Relaxed surfaces of ZrGa2Ta2C2 (P63/mmc)

Miller indices refer to the conventional cell with roughly a = 3.2 Å, c = 24.2 Å. A slab's termination, or an adsorbate's site, needn't be the most stable one. Unless it was free, the lattice is the bulk crystal's, which may come from another functional.

A (0001) slab (4 C, 4 Ga, 4 Ta and 2 Zr atoms), relaxed in RPBE:
14
Lattice="3.2069 0 0 -1.6034 2.7772 0 0 0 36.7096" pbc="T T F"
Ga 0 0 7.465
Ta 0 1.851 9.692
C 1.603 0.926 10.837
Zr 0 0 12.296
C 0 1.851 13.775
Ta 1.603 0.926 14.901
Ga 0 0 17.102
Ga 0 0 19.607
Ta 1.603 0.926 21.808
C 0 1.851 22.934
Zr 0 0 24.414
C 1.603 0.926 25.873
Ta 0 1.851 27.017
Ga 0 0 29.244

A (0001) slab with CO added as an adsorbate (17 C, 16 Ga, 1 O, 16 Ta and 8 Zr atoms), relaxed in RPBE with the first 28 atoms held:
58
Lattice="6.4137 0 0 -3.2069 5.5545 0 0 0 36.7096" pbc="T T F"
Ga 0 0 6.215
Ga 3.207 0 6.215
Ga -1.603 2.777 6.215
Ga 1.603 2.777 6.215
Ta 0 1.851 8.442
Ta 3.207 1.851 8.442
Ta -1.603 4.629 8.442
Ta 1.603 4.629 8.442
C 1.603 0.926 9.587
C 4.81 0.926 9.587
C 0 3.703 9.587
C 3.207 3.703 9.587
Zr 0 0 11.046
Zr 3.207 0 11.046
Zr -1.603 2.777 11.046
Zr 1.603 2.777 11.046
C 0 1.851 12.525
C 3.207 1.851 12.525
C -1.603 4.629 12.525
C 1.603 4.629 12.525
Ta 1.603 0.926 13.651
Ta 4.81 0.926 13.651
Ta 0 3.703 13.651
Ta 3.207 3.703 13.651
Ga 0 0 15.852
Ga 3.207 0 15.852
Ga -1.603 2.777 15.852
Ga 1.603 2.777 15.852
Ga 0 0.002 18.357
Ga 3.207 0.001 18.357
Ga 1.607 2.779 18.356
Ga 4.808 2.778 18.356
Ta 1.604 0.926 20.554
Ta 4.81 0.926 20.554
Ta 0 3.705 20.554
Ta 3.207 3.704 20.553
C 0 1.852 21.684
C 3.207 1.853 21.688
C -1.604 4.63 21.681
C 1.604 4.63 21.681
Zr 0 0 23.167
Zr 1.606 2.78 23.154
Zr 4.808 2.78 23.154
Zr 0 5.554 23.168
C 1.615 0.918 24.616
C 4.799 0.918 24.616
C 0 3.705 24.625
C 3.207 3.717 24.622
Ta 0 1.843 25.726
Ta 3.207 1.871 25.746
Ta -1.599 4.611 25.797
Ta 1.6 4.611 25.797
Ga -0.001 0.083 27.913
Ga 3.209 0.167 27.902
Ga -1.506 2.632 28.025
Ga 1.504 2.632 28.025
C -0.002 2.934 29.601
O -0.001 3.022 30.778

A (0001) slab with CO added as an adsorbate (17 C, 16 Ga, 1 O, 16 Ta and 8 Zr atoms), relaxed in RPBE with the first 28 atoms held:
58
Lattice="6.4137 0 0 -3.2069 5.5545 0 0 0 36.7096" pbc="T T F"
Ga 0 0 6.215
Ga 3.207 0 6.215
Ga -1.603 2.777 6.215
Ga 1.603 2.777 6.215
Ta 0 1.851 8.442
Ta 3.207 1.851 8.442
Ta -1.603 4.629 8.442
Ta 1.603 4.629 8.442
C 1.603 0.926 9.587
C 4.81 0.926 9.587
C 0 3.703 9.587
C 3.207 3.703 9.587
Zr 0 0 11.046
Zr 3.207 0 11.046
Zr -1.603 2.777 11.046
Zr 1.603 2.777 11.046
C 0 1.851 12.525
C 3.207 1.851 12.525
C -1.603 4.629 12.525
C 1.603 4.629 12.525
Ta 1.603 0.926 13.651
Ta 4.81 0.926 13.651
Ta 0 3.703 13.651
Ta 3.207 3.703 13.651
Ga 0 0 15.852
Ga 3.207 0 15.852
Ga -1.603 2.777 15.852
Ga 1.603 2.777 15.852
Ga 0.002 0.011 18.358
Ga 3.212 0.003 18.355
Ga -1.593 2.774 18.358
Ga 1.595 2.772 18.357
Ta 1.609 0.928 20.553
Ta 4.813 0.927 20.552
Ta 0.005 3.706 20.553
Ta 3.209 3.704 20.555
C 0.003 1.853 21.692
C 3.21 1.854 21.688
C -1.601 4.63 21.685
C 1.607 4.631 21.688
Zr 0.003 0.003 23.163
Zr 3.21 0.002 23.177
Zr -1.6 2.779 23.163
Zr 1.605 2.778 23.162
C 1.605 0.926 24.624
C 4.819 0.931 24.602
C 0.001 3.705 24.624
C 3.209 3.704 24.619
Ta 0.007 1.856 25.772
Ta 3.226 1.853 25.786
Ta -1.612 4.624 25.797
Ta 1.614 4.645 25.786
Ga -0.028 5.539 27.83
Ga 1.825 2.906 27.914
Ga 4.763 2.738 27.972
Ga 3.15 5.534 27.972
C -0.136 1.773 28.869
O 0.866 2.352 29.516

A (0001) slab (16 C, 16 Ga, 16 Ta and 8 Zr atoms), relaxed in RPBE with the first 28 atoms held:
56
Lattice="6.4137 0 0 -3.2069 5.5545 0 0 0 36.7096" pbc="T T F"
Ga 0 0 6.215
Ga 3.207 0 6.215
Ga -1.603 2.777 6.215
Ga 1.603 2.777 6.215
Ta 0 1.851 8.442
Ta 3.207 1.851 8.442
Ta -1.603 4.629 8.442
Ta 1.603 4.629 8.442
C 1.603 0.926 9.587
C 4.81 0.926 9.587
C 0 3.703 9.587
C 3.207 3.703 9.587
Zr 0 0 11.046
Zr 3.207 0 11.046
Zr -1.603 2.777 11.046
Zr 1.603 2.777 11.046
C 0 1.851 12.525
C 3.207 1.851 12.525
C -1.603 4.629 12.525
C 1.603 4.629 12.525
Ta 1.603 0.926 13.651
Ta 4.81 0.926 13.651
Ta 0 3.703 13.651
Ta 3.207 3.703 13.651
Ga 0 0 15.852
Ga 3.207 0 15.852
Ga -1.603 2.777 15.852
Ga 1.603 2.777 15.852
Ga 0.001 0.011 18.358
Ga 3.217 0.011 18.358
Ga -1.598 2.775 18.357
Ga 1.609 2.797 18.358
Ta 1.612 0.937 20.556
Ta 4.818 0.935 20.554
Ta 0.007 3.716 20.554
Ta 3.215 3.716 20.554
C 0.008 1.864 21.686
C 3.215 1.864 21.686
C -1.595 4.641 21.686
C 1.611 4.641 21.691
Zr 0.008 0.007 23.166
Zr 3.215 0.008 23.166
Zr -1.595 2.793 23.161
Zr 1.612 2.795 23.156
C 1.612 0.938 24.618
C 4.819 0.921 24.614
C 0.004 3.725 24.633
C 3.219 3.725 24.634
Ta 0.002 1.872 25.734
Ta 3.224 1.871 25.736
Ta 1.612 4.641 25.802
Ta -1.595 4.657 25.817
Ga 3.389 0.022 27.996
Ga 6.228 0.043 27.992
Ga 1.614 1.98 28.001
Ga -1.595 2.831 28.085
